Relaxed structures from a DFT study of ZrCl4 adsorbed on bare Ta(110)

They can include metastable forms and reference structures, such as a clean host or a free molecule. Learned potentials proposed many of the starting structures, and made any amorphous part.

A slab (Cl4Ta64Zr), relaxed in r2SCAN+rVV10 with the first 32 atoms held:
69
Lattice="11.4097 0 0 -3.8032 10.7572 0 0 0 28" pbc="T T F"
Ta 0.951 1.345 5
Ta 3.803 1.345 5
Ta 6.656 1.345 5
Ta 9.508 1.345 5
Ta 0 4.034 5
Ta 2.852 4.034 5
Ta 5.705 4.034 5
Ta 8.557 4.034 5
Ta -0.951 6.723 5
Ta 1.902 6.723 5
Ta 4.754 6.723 5
Ta 7.606 6.723 5
Ta -1.902 9.412 5
Ta 0.951 9.412 5
Ta 3.803 9.412 5
Ta 6.656 9.412 5
Ta 0 0 7.329
Ta 2.852 0 7.329
Ta 5.705 0 7.329
Ta 8.557 0 7.329
Ta -0.951 2.689 7.329
Ta 1.902 2.689 7.329
Ta 4.754 2.689 7.329
Ta 7.606 2.689 7.329
Ta -1.902 5.379 7.329
Ta 0.951 5.379 7.329
Ta 3.803 5.379 7.329
Ta 6.656 5.379 7.329
Ta -2.852 8.068 7.329
Ta 0 8.068 7.329
Ta 2.852 8.068 7.329
Ta 5.705 8.068 7.329
Ta 5.677 3.993 9.596
Ta 8.59 4.011 9.611
Ta 1.87 6.736 9.644
Ta 7.636 6.764 9.596
Ta 0.93 9.427 9.628
Ta 3.78 9.438 9.644
Ta 0.962 1.337 9.658
Ta 9.527 1.327 9.651
Ta 3.808 1.362 9.667
Ta 6.676 1.352 9.685
Ta 0.022 4.022 9.651
Ta 2.851 4.043 9.654
Ta -0.95 6.701 9.685
Ta 4.728 6.742 9.68
Ta -1.916 9.402 9.668
Ta 6.647 9.41 9.654
Ta 6.614 5.408 11.615
Ta 2.803 0.035 11.885
Ta -0.892 2.648 11.898
Ta 1.974 2.698 11.898
Ta 0.963 5.376 11.859
Ta -0.015 8.113 11.877
Ta 2.714 8.165 11.885
Ta 4.761 10.746 11.859
Ta 7.623 10.686 11.898
Ta 1.854 10.756 11.877
Ta 7.746 2.715 11.97
Ta 4.788 2.768 12.001
Ta 9.531 5.239 11.97
Ta 3.789 5.373 11.983
Ta 8.494 8.009 12.002
Ta 5.705 8.083 11.983
Cl 4.034 7.232 13.778
Cl 6.357 2.58 14.164
Zr 7.123 5.047 14.175
Cl -2.218 6.591 14.168
Cl 6.059 5.78 16.176

A slab (Cl4Ta64Zr), relaxed in rev-vdW-DF2 with the first 32 atoms held:
69
Lattice="11.4314 0 0 -3.8105 10.7776 0 0 0 28.0532" pbc="T T F"
Ta 0.953 1.348 5.01
Ta 3.81 1.348 5.01
Ta 6.669 1.348 5.01
Ta 9.526 1.348 5.01
Ta 0 4.042 5.01
Ta 2.857 4.042 5.01
Ta 5.716 4.042 5.01
Ta 8.573 4.042 5.01
Ta -0.953 6.736 5.01
Ta 1.906 6.736 5.01
Ta 4.763 6.736 5.01
Ta 7.621 6.736 5.01
Ta -1.906 9.43 5.01
Ta 0.953 9.43 5.01
Ta 3.81 9.43 5.01
Ta 6.669 9.43 5.01
Ta 0 0 7.343
Ta 2.857 0 7.343
Ta 5.716 0 7.343
Ta 8.573 0 7.343
Ta -0.953 2.694 7.343
Ta 1.906 2.694 7.343
Ta 4.763 2.694 7.343
Ta 7.621 2.694 7.343
Ta -1.906 5.389 7.343
Ta 0.953 5.389 7.343
Ta 3.81 5.389 7.343
Ta 6.669 5.389 7.343
Ta -2.857 8.083 7.343
Ta 0 8.083 7.343
Ta 2.857 8.083 7.343
Ta 5.716 8.083 7.343
Ta 0.937 1.342 9.644
Ta 3.759 1.286 9.59
Ta 8.589 4.047 9.644
Ta 5.768 4.103 9.59
Ta 6.694 1.314 9.689
Ta 9.536 1.341 9.682
Ta -0.01 4.048 9.682
Ta 2.832 4.075 9.689
Ta -0.954 6.739 9.67
Ta 4.75 6.738 9.7
Ta 7.619 6.727 9.673
Ta 1.894 6.75 9.695
Ta -1.903 9.439 9.673
Ta 0.966 9.428 9.7
Ta 3.822 9.416 9.695
Ta 6.67 9.427 9.67
Ta 4.762 2.695 11.55
Ta -0.953 2.694 11.895
Ta 1.86 2.666 11.949
Ta 7.665 2.723 11.949
Ta 9.485 5.391 11.901
Ta 0.901 5.451 11.947
Ta -2.858 8.083 11.89
Ta -0.022 8.089 11.893
Ta 2.858 8.084 11.937
Ta 5.737 8.077 11.892
Ta 4.814 10.715 11.947
Ta -3.769 10.776 11.901
Ta 2.86 0.085 12.027
Ta 6.666 5.303 12.027
Ta 3.804 5.431 12.095
Ta 1.911 10.736 12.095
Cl 7.185 1.237 13.984
Zr 4.766 2.696 13.98
Cl 2.341 4.153 13.984
Cl 4.133 0.139 14.28
Cl 5.393 5.254 14.28

A slab (Cl4Ta64Zr), relaxed in vdW-DF2 with the first 32 atoms held:
69
Lattice="11.7143 0 0 -3.9048 11.0444 0 0 0 28.7476" pbc="T T F"
Ta 0.976 1.381 5.134
Ta 3.905 1.381 5.134
Ta 6.834 1.381 5.134
Ta 9.762 1.381 5.134
Ta 0 4.142 5.134
Ta 2.928 4.142 5.134
Ta 5.857 4.142 5.134
Ta 8.786 4.142 5.134
Ta -0.976 6.902 5.134
Ta 1.953 6.902 5.134
Ta 4.881 6.902 5.134
Ta 7.809 6.902 5.134
Ta -1.953 9.663 5.134
Ta 0.976 9.663 5.134
Ta 3.905 9.663 5.134
Ta 6.834 9.663 5.134
Ta 0 0 7.525
Ta 2.928 0 7.525
Ta 5.857 0 7.525
Ta 8.786 0 7.525
Ta -0.976 2.761 7.525
Ta 1.953 2.761 7.525
Ta 4.881 2.761 7.525
Ta 7.809 2.761 7.525
Ta -1.953 5.523 7.525
Ta 0.976 5.523 7.525
Ta 3.905 5.523 7.525
Ta 6.834 5.523 7.525
Ta -2.928 8.283 7.525
Ta 0 8.283 7.525
Ta 2.928 8.283 7.525
Ta 5.857 8.283 7.525
Ta 3.857 1.32 9.841
Ta 5.905 4.202 9.841
Ta 0.969 1.396 9.932
Ta 6.854 1.374 9.894
Ta 9.766 1.387 9.915
Ta -0.005 4.135 9.915
Ta 2.908 4.149 9.894
Ta 8.793 4.126 9.932
Ta -0.98 6.889 9.903
Ta 1.952 6.903 9.908
Ta 4.87 6.91 9.937
Ta 7.806 6.89 9.921
Ta -1.949 9.676 9.921
Ta 0.986 9.656 9.937
Ta 3.905 9.664 9.908
Ta 6.837 9.677 9.903
Ta 4.882 2.761 11.896
Ta 0.065 0.003 12.184
Ta -0.976 2.761 12.186
Ta 0.966 5.532 12.181
Ta 9.697 5.519 12.184
Ta -2.929 8.283 12.21
Ta -0.023 8.252 12.16
Ta 2.929 8.282 12.195
Ta 5.879 8.313 12.161
Ta 4.891 11.034 12.181
Ta 2.933 0.021 12.278
Ta 5.931 0.009 12.272
Ta 3.831 5.512 12.274
Ta 6.828 5.5 12.279
Ta 7.796 2.715 12.442
Ta 1.966 2.808 12.441
Zr 4.88 2.76 14.543
Cl 4.594 0.1 14.656
Cl 5.165 5.419 14.661
Cl 7.429 2.684 15.046
Cl 2.329 2.831 15.046
